Relaxed crystal structures

GeS2F12 (Pnnm), relaxed in r2SCAN+rVV10:
{"group": "Pnnm", "cell": {"a": 7.355, "b": 9.301, "c": 6.091}, "sites": [["Ge", "2a", 0, 0, 0], ["S", "4g", 0.4173, 0.2609, 0], ["F", "4g", 0.1309, 0.1643, 0], ["F", "4g", 0.3883, 0.6757, 0], ["F", "8h", 0.0476, 0.6527, 0.3126], ["F", "8h", 0.1454, 0.9252, 0.2085]]}

CoGe3S8F48 (C2/m), relaxed in r2SCAN+rVV10:
{"group": "C2/m", "cell": {"a": 14.706, "b": 12.209, "c": 11.842, "beta": 128.26}, "sites": [["Co", "2a", 0, 0, 0], ["Ge", "2b", 0, 0.5, 0], ["Ge", "4h", 0, 0.2503, 0.5], ["S", "4i", 0.0774, 0, 0.7382], ["S", "4i", 0.4225, 0, 0.2613], ["S", "8j", 0.1616, 0.2503, 0.2388], ["F", "4i", 0.0164, 0, 0.1684], ["F", "4i", 0.1448, 0, 0.6768], ["F", "4i", 0.3565, 0, 0.3243], ["F", "4i", 0.4825, 0, 0.835], ["F", "8j", 0.0325, 0.2497, 0.1748], ["F", "8j", 0.0358, 0.1464, 0.4256], ["F", "8j", 0.0355, 0.3544, 0.4254], ["F", "8j", 0.1099, 0.396, 0.0741], ["F", "8j", 0.1127, 0.1066, 0.0773], ["F", "8j", 0.1474, 0.2503, 0.6646], ["F", "8j", 0.1486, 0.0936, 0.8467], ["F", "8j", 0.149, 0.4065, 0.847], ["F", "8j", 0.1974, 0.3433, 0.3476], ["F", "8j", 0.1978, 0.1563, 0.3464]]}

AgGe3S8F48 (C2/m), relaxed in r2SCAN+rVV10:
{"group": "C2/m", "cell": {"a": 14.659, "b": 12.272, "c": 11.863, "beta": 127.96}, "sites": [["Ag", "2a", 0, 0, 0], ["Ge", "2b", 0, 0.5, 0], ["Ge", "4h", 0, 0.2515, 0.5], ["S", "4i", 0.0767, 0, 0.7361], ["S", "4i", 0.4224, 0, 0.2623], ["S", "8j", 0.1635, 0.2555, 0.2426], ["F", "4i", 0.0145, 0, 0.1906], ["F", "4i", 0.1502, 0, 0.6801], ["F", "4i", 0.3568, 0, 0.326], ["F", "4i", 0.4835, 0, 0.8362], ["F", "8j", 0.0344, 0.2559, 0.1795], ["F", "8j", 0.0356, 0.3558, 0.4257], ["F", "8j", 0.0373, 0.1494, 0.4267], ["F", "8j", 0.1098, 0.3963, 0.0738], ["F", "8j", 0.1174, 0.1113, 0.0849], ["F", "8j", 0.1473, 0.252, 0.6641], ["F", "8j", 0.1476, 0.0937, 0.8435], ["F", "8j", 0.1491, 0.407, 0.8453], ["F", "8j", 0.1988, 0.1644, 0.3523], ["F", "8j", 0.1999, 0.3505, 0.3474]]}

Ge3TcS8F48 (C2/m), relaxed in r2SCAN+rVV10:
{"group": "C2/m", "cell": {"a": 14.798, "b": 12.278, "c": 11.884, "beta": 128.2}, "sites": [["Ge", "2a", 0, 0, 0], ["Ge", "4h", 0, 0.2496, 0.5], ["Tc", "2b", 0, 0.5, 0], ["S", "4i", 0.076, 0, 0.7376], ["S", "4i", 0.4223, 0, 0.2653], ["S", "8j", 0.1636, 0.2465, 0.2405], ["F", "4i", 0.0176, 0, 0.1646], ["F", "4i", 0.1412, 0, 0.6744], ["F", "4i", 0.3542, 0, 0.325], ["F", "4i", 0.479, 0, 0.8221], ["F", "8j", 0.035, 0.146, 0.4253], ["F", "8j", 0.0353, 0.248, 0.1763], ["F", "8j", 0.0351, 0.3532, 0.4255], ["F", "8j", 0.1093, 0.1033, 0.0735], ["F", "8j", 0.1174, 0.3887, 0.0796], ["F", "8j", 0.1464, 0.2501, 0.6633], ["F", "8j", 0.147, 0.093, 0.8453], ["F", "8j", 0.1478, 0.4071, 0.8434], ["F", "8j", 0.1985, 0.1538, 0.3483], ["F", "8j", 0.1995, 0.3398, 0.3479]]}

NiGe3S8F48 (C2/m), relaxed in r2SCAN+rVV10:
{"group": "C2/m", "cell": {"a": 14.687, "b": 12.077, "c": 11.799, "beta": 128.25}, "sites": [["Ni", "2a", 0, 0, 0], ["Ge", "2b", 0, 0.5, 0], ["Ge", "4h", 0, 0.2489, 0.5], ["S", "4i", 0.079, 0, 0.744], ["S", "4i", 0.4214, 0, 0.2605], ["S", "8j", 0.1602, 0.247, 0.2383], ["F", "4i", 0.0161, 0, 0.1624], ["F", "4i", 0.1431, 0, 0.6783], ["F", "4i", 0.3554, 0, 0.3238], ["F", "4i", 0.4825, 0, 0.8345], ["F", "8j", 0.0316, 0.2473, 0.1759], ["F", "8j", 0.0353, 0.1439, 0.4245], ["F", "8j", 0.0356, 0.354, 0.4251], ["F", "8j", 0.1089, 0.1039, 0.0747], ["F", "8j", 0.11, 0.3947, 0.0742], ["F", "8j", 0.1475, 0.2493, 0.6647], ["F", "8j", 0.1503, 0.4055, 0.8483], ["F", "8j", 0.1513, 0.0947, 0.8518], ["F", "8j", 0.1969, 0.3419, 0.3468], ["F", "8j", 0.1978, 0.153, 0.3479]]}

MnGe3S8F48 (C2/m), relaxed in r2SCAN+rVV10:
{"group": "C2/m", "cell": {"a": 14.706, "b": 12.165, "c": 11.838, "beta": 128.3}, "sites": [["Mn", "2a", 0, 0, 0], ["Ge", "2b", 0, 0.5, 0], ["Ge", "4h", 0, 0.2498, 0.5], ["S", "4i", 0.0781, 0, 0.74], ["S", "4i", 0.4219, 0, 0.2609], ["S", "8j", 0.1609, 0.2492, 0.2387], ["F", "4i", 0.017, 0, 0.165], ["F", "4i", 0.1438, 0, 0.6766], ["F", "4i", 0.3561, 0, 0.3241], ["F", "4i", 0.4828, 0, 0.8352], ["F", "8j", 0.032, 0.249, 0.1754], ["F", "8j", 0.0354, 0.1454, 0.4251], ["F", "8j", 0.0354, 0.3542, 0.4252], ["F", "8j", 0.1105, 0.1048, 0.0751], ["F", "8j", 0.11, 0.3956, 0.0744], ["F", "8j", 0.1475, 0.2498, 0.6645], ["F", "8j", 0.1498, 0.0939, 0.8483], ["F", "8j", 0.1497, 0.4061, 0.8475], ["F", "8j", 0.1972, 0.3429, 0.3473], ["F", "8j", 0.1977, 0.1552, 0.347]]}

Ge3VS8F48 (P-1), relaxed in r2SCAN+rVV10:
{"group": "P-1", "cell": {"a": 9.555, "b": 9.561, "c": 11.077, "alpha": 110.31, "beta": 110.4, "gamma": 100.25}, "sites": [["Ge", "1a", 0, 0, 0], ["Ge", "2i", 0.2506, 0.7524, 0.5016], ["V", "1e", 0.5, 0.5, 0], ["S", "2i", 0.1574, 0.5726, 0.7372], ["S", "2i", 0.168, 0.0854, 0.7589], ["S", "2i", 0.3254, 0.4101, 0.2384], ["S", "2i", 0.3405, 0.9238, 0.2618], ["F", "2i", 0.0058, 0.9549, 0.653], ["F", "2i", 0.0281, 0.6406, 0.6766], ["F", "2i", 0.0378, 0.6866, 0.4289], ["F", "2i", 0.0643, 0.2121, 0.0722], ["F", "2i", 0.0998, 0.547, 0.8445], ["F", "2i", 0.1008, 0.214, 0.8209], ["F", "2i", 0.1394, 0.995, 0.924], ["F", "2i", 0.1486, 0.0184, 0.1649], ["F", "2i", 0.1884, 0.1419, 0.6493], ["F", "2i", 0.212, 0.7599, 0.1541], ["F", "2i", 0.2346, 0.6067, 0.3373], ["F", "2i", 0.2443, 0.8927, 0.4272], ["F", "2i", 0.2577, 0.6134, 0.5768], ["F", "2i", 0.2668, 0.8994, 0.667], ["F", "2i", 0.2855, 0.7365, 0.8468], ["F", "2i", 0.3069, 0.3535, 0.3489], ["F", "2i", 0.3463, 0.481, 0.8296], ["F", "2i", 0.3543, 0.4972, 0.0762], ["F", "2i", 0.3904, 0.2806, 0.1738], ["F", "2i", 0.3975, 0.9459, 0.153], ["F", "2i", 0.4374, 0.2871, 0.9244], ["F", "2i", 0.4639, 0.8207, 0.5759], ["F", "2i", 0.4693, 0.8573, 0.325], ["F", "2i", 0.4898, 0.5385, 0.3445]]}

FeGe3S8F48 (C2/m), relaxed in r2SCAN+rVV10:
{"group": "C2/m", "cell": {"a": 14.526, "b": 12.312, "c": 11.768, "beta": 127.81}, "sites": [["Fe", "2a", 0, 0, 0], ["Ge", "2b", 0, 0.5, 0], ["Ge", "4h", 0, 0.2476, 0.5], ["S", "4i", 0.1597, 0, 0.7382], ["S", "4i", 0.3355, 0, 0.2627], ["S", "8j", 0.0789, 0.2541, 0.2406], ["F", "4i", 0.0299, 0, 0.6753], ["F", "4i", 0.1608, 0, 0.1786], ["F", "4i", 0.3525, 0, 0.8353], ["F", "4i", 0.4653, 0, 0.3184], ["F", "8j", 0.0186, 0.2467, 0.6674], ["F", "8j", 0.0353, 0.1019, 0.9257], ["F", "8j", 0.0366, 0.3965, 0.9256], ["F", "8j", 0.1099, 0.1434, 0.573], ["F", "8j", 0.1109, 0.3488, 0.5715], ["F", "8j", 0.1458, 0.3484, 0.3465], ["F", "8j", 0.1468, 0.2559, 0.1784], ["F", "8j", 0.1526, 0.1627, 0.3499], ["F", "8j", 0.1959, 0.0927, 0.8466], ["F", "8j", 0.2011, 0.4066, 0.8455]]}

CrGe3S8F48 (C2/m), relaxed in r2SCAN+rVV10:
{"group": "C2/m", "cell": {"a": 14.619, "b": 12.241, "c": 11.813, "beta": 128.11}, "sites": [["Cr", "2a", 0, 0, 0], ["Ge", "2b", 0, 0.5, 0], ["Ge", "4h", 0, 0.2507, 0.5], ["S", "4i", 0.0752, 0, 0.7391], ["S", "4i", 0.422, 0, 0.2616], ["S", "8j", 0.1619, 0.2518, 0.2398], ["F", "4i", 0.0188, 0, 0.1713], ["F", "4i", 0.1445, 0, 0.6788], ["F", "4i", 0.3554, 0, 0.3246], ["F", "4i", 0.4824, 0, 0.8346], ["F", "8j", 0.0325, 0.2519, 0.1768], ["F", "8j", 0.0362, 0.355, 0.426], ["F", "8j", 0.0374, 0.1478, 0.4266], ["F", "8j", 0.1105, 0.1041, 0.074], ["F", "8j", 0.1103, 0.3962, 0.0738], ["F", "8j", 0.1465, 0.0935, 0.8473], ["F", "8j", 0.1477, 0.251, 0.6657], ["F", "8j", 0.1496, 0.4067, 0.8467], ["F", "8j", 0.1981, 0.159, 0.3485], ["F", "8j", 0.1987, 0.3456, 0.3471]]}

CuGe3S8F48 (C2/m), relaxed in r2SCAN+rVV10:
{"group": "C2/m", "cell": {"a": 14.594, "b": 12.12, "c": 11.805, "beta": 128.12}, "sites": [["Cu", "2a", 0, 0, 0], ["Ge", "2b", 0, 0.5, 0], ["Ge", "4h", 0, 0.2494, 0.5], ["S", "4i", 0.1603, 0, 0.7394], ["S", "4i", 0.3333, 0, 0.2564], ["S", "8j", 0.0788, 0.2498, 0.24], ["F", "4i", 0.0307, 0, 0.6764], ["F", "4i", 0.1606, 0, 0.1726], ["F", "4i", 0.3525, 0, 0.8353], ["F", "4i", 0.4638, 0, 0.317], ["F", "8j", 0.0181, 0.2481, 0.6664], ["F", "8j", 0.0305, 0.1041, 0.9208], ["F", "8j", 0.0363, 0.3948, 0.9258], ["F", "8j", 0.1102, 0.1439, 0.5737], ["F", "8j", 0.1111, 0.3525, 0.5733], ["F", "8j", 0.1461, 0.2513, 0.178], ["F", "8j", 0.147, 0.3458, 0.3461], ["F", "8j", 0.1524, 0.1575, 0.3506], ["F", "8j", 0.1969, 0.0942, 0.8481], ["F", "8j", 0.2014, 0.405, 0.8508]]}
